Relaxed surfaces of LiAl3 (Pm-3m)

Miller indices refer to the conventional cell with roughly a = 4.0 Å. A slab's termination, or an adsorbate's site, needn't be the most stable one. Unless it was free, the lattice is the bulk crystal's, which may come from another functional.

A (111) slab (21 Al and 7 Li atoms), relaxed in r2SCAN:
28
Lattice="5.6576 0 0 2.8288 4.8996 0 0 0 27.9181" pbc="T T F"
Li 0 0 6.898
Al 4.247 2.452 7.088
Al 7.068 2.452 7.088
Al 5.658 4.895 7.088
Al 1.416 0.818 9.351
Al 4.241 0.818 9.351
Al 2.829 3.264 9.351
Li 5.658 3.266 9.42
Li 2.829 1.633 11.661
Al 5.658 1.629 11.662
Al 4.239 4.085 11.662
Al 7.076 4.085 11.662
Li 0 0 13.959
Al 2.829 0 13.959
Al 1.414 2.45 13.959
Al 4.243 2.45 13.959
Al 1.411 0.814 16.257
Al 4.247 0.814 16.257
Al 2.829 3.271 16.257
Li 5.658 3.266 16.258
Li 2.829 1.633 18.498
Al 5.658 1.635 18.567
Al 4.245 4.082 18.567
Al 7.07 4.082 18.567
Al 2.829 0.005 20.83
Al 1.419 2.447 20.83
Al 4.239 2.447 20.83
Li 0 0 21.02

A (110) slab (36 Al and 12 Li atoms), relaxed in r2SCAN:
48
Lattice="5.6576 0 0 0 8.001 0 0 0 31.0327" pbc="T T F"
Al 1.383 6.001 7.206
Al 4.274 6.001 7.206
Li 0 0.125 8.382
Li 0 3.875 8.382
Al 2.829 4.074 8.513
Al 2.829 7.928 8.513
Al 1.441 2 9.819
Al 4.217 2 9.819
Al 1.405 6.001 9.926
Al 4.253 6.001 9.926
Al 0 0.002 11.3
Li 2.829 0.014 11.315
Al 0 3.998 11.3
Li 2.829 3.987 11.315
Al 1.416 2 12.667
Al 4.242 2 12.667
Al 1.411 6.001 12.718
Al 4.247 6.001 12.718
Li 0 0.006 14.098
Al 2.829 0.013 14.101
Li 0 3.995 14.098
Al 2.829 3.987 14.101
Al 1.414 2 15.512
Al 4.243 2 15.512
Al 1.415 6.001 15.521
Al 4.243 6.001 15.521
Al 0 4.014 16.931
Li 2.829 4.006 16.935
Al 0 7.988 16.931
Li 2.829 7.995 16.935
Al 1.418 2 18.314
Al 4.239 2 18.314
Al 1.413 6.001 18.366
Al 4.245 6.001 18.366
Li 0 4.014 19.717
Al 2.829 4.003 19.733
Li 0 7.987 19.717
Al 2.829 7.999 19.733
Al 1.424 2 21.106
Al 4.234 2 21.106
Al 1.388 6.001 21.213
Al 4.27 6.001 21.213
Al 0 0.073 22.52
Al 0 3.927 22.52
Li 2.829 4.126 22.65
Li 2.829 7.876 22.65
Al 1.446 2 23.827
Al 4.212 2 23.827

A (100) slab (12 Al and 4 Li atoms), relaxed in r2SCAN with the first 8 atoms held:
16
Lattice="4.0005 0 0 0 4.0005 0 0 0 28.0617" pbc="T T F"
Li 0 0 11.03
Al 2 2 11.03
Al 2 0 13.031
Al 0 2 13.031
Li 0 0 15.031
Al 2 2 15.031
Al 2 0 17.031
Al 0 2 17.031
Li 0 0 6.778
Al 2 2 7.142
Al 2 0 9.009
Al 0 2 9.009
Li 0 0 19.011
Al 2 2 19.044
Al 2 0 21.029
Al 0 2 21.029

A (221) slab (48 Al and 16 Li atoms), relaxed in r2SCAN:
64
Lattice="5.6576 0 0 0 16.9727 0 0 0 24.728" pbc="T T F"
Al 1.427 1.293 7.141
Al 4.231 1.293 7.141
Li 0 7.588 7.449
Al 2.829 7.456 7.694
Li 2.829 15.917 7.654
Al 0 15.99 7.812
Al 1.396 5.263 8.434
Al 4.261 5.263 8.434
Al 1.403 13.69 8.457
Al 4.254 13.69 8.457
Li 0 11.273 8.786
Al 0 2.876 8.888
Li 2.829 2.866 8.996
Al 2.829 11.35 9.059
Al 1.432 8.936 9.572
Al 4.226 8.936 9.572
Al 1.42 0.453 9.745
Al 4.237 0.453 9.745
Al 0 6.604 10.386
Li 2.829 6.614 10.433
Al 2.829 15.077 10.438
Li 0 15.092 10.517
Al 1.413 4.242 11.022
Al 4.244 4.242 11.022
Al 1.41 12.732 11.048
Al 4.247 12.732 11.048
Al 0 10.37 11.595
Li 0 1.915 11.67
Al 2.829 1.9 11.7
Li 2.829 10.359 11.654
Al 1.405 8.02 12.304
Al 4.253 8.02 12.304
Al 1.405 16.496 12.424
Al 4.253 16.496 12.424
Al 2.829 5.644 13.028
Li 0 5.628 13.058
Al 0 14.146 13.133
Li 2.829 14.157 13.074
Al 1.413 3.301 13.706
Al 4.244 3.301 13.706
Al 1.41 11.784 13.68
Al 4.247 11.784 13.68
Li 0 9.424 14.211
Al 0 0.94 14.342
Li 2.829 0.929 14.295
Al 2.829 9.44 14.29
Al 1.42 7.091 14.983
Al 4.237 7.091 14.983
Al 1.432 15.58 15.156
Al 4.226 15.58 15.156
Li 2.829 4.677 15.732
Al 2.829 13.166 15.669
Al 0 4.668 15.84
Li 0 13.243 15.942
Al 1.396 2.28 16.294
Al 4.261 2.28 16.294
Al 1.403 10.826 16.271
Al 4.254 10.826 16.271
Al 0 8.526 16.916
Al 2.829 0.088 17.034
Li 2.829 8.599 17.074
Li 0 16.928 17.279
Al 1.427 6.25 17.587
Al 4.231 6.25 17.587
